Rb2MgSnO4 (P-6m2)

Rb2MgSnO4 was modelled from Na2MgSnO4 (P-6m2; itself a randomly generated crystal) by replacing Na by Rb.

How was it computed?
Structure relaxed by LDA in the program VASP. Relaxed separately: the machine-learned potential SevenNet-0.

Computing times, on virtual CPUs of a shared server
Method | k-points | One run
LDA (VASP) | 12×12×4 | 2.1 min on 6 CPUs
r2SCAN (VASP) | 12×12×4 | 15 min on 2 CPUs
SevenNet-0 | n/a | under 1 s on 1 CPU
One run is the wall time to compute the 8-atom cell from scratch, at fixed geometry with those k-points, plus any analysis of its bands, orbitals and charges, which differs between methods.

An atom moved by 0.9 Å as the cell relaxed, so its bonds may not be those that it was built with. The cell's proportions changed by 49% as it relaxed. The density of states is a broadened average over interpolated bands, and can be 20% or more from the value at the Fermi level itself. The orbitals' densities at the program's own Fermi level add up to more than the LDA density of states. Two such values in three are over 10% too low, and some by half.

Where are the atoms?
data_Rb2MgSnO4
_symmetry_space_group_name_H-M 'P-6m2'
_symmetry_Int_Tables_number 187
_cell_length_a 3.598
_cell_length_b 3.598
_cell_length_c 13.236
_cell_angle_alpha 90
_cell_angle_beta 90
_cell_angle_gamma 120
loop_
_atom_site_label
_atom_site_fract_x
_atom_site_fract_y
_atom_site_fract_z
O1 0 0 0
O2 0.6667 0.3333 0.3538
O3 0 0 0.5
Rb1 0 0 0.253
Mg1 0.6667 0.3333 0
Sn1 0.6667 0.3333 0.5

What is known of its stability?
At 0 K, SevenNet-0 finds no imaginary vibration in a supercell of 32 atoms.

What does the calculation predict?
Property | Method and value
Formation energy (eV/atom) | LDA gives −1.694, SevenNet-0 gives −1.443
Volume per atom (Å³) | LDA gives 18.55, SevenNet-0 gives 21.54
Bulk modulus (GPa) | SevenNet-0 gives 24
Density of states at E_F (states/eV per atom) | LDA gives 0.17

It has no band gap in LDA, and the states at the Fermi level are mainly O p.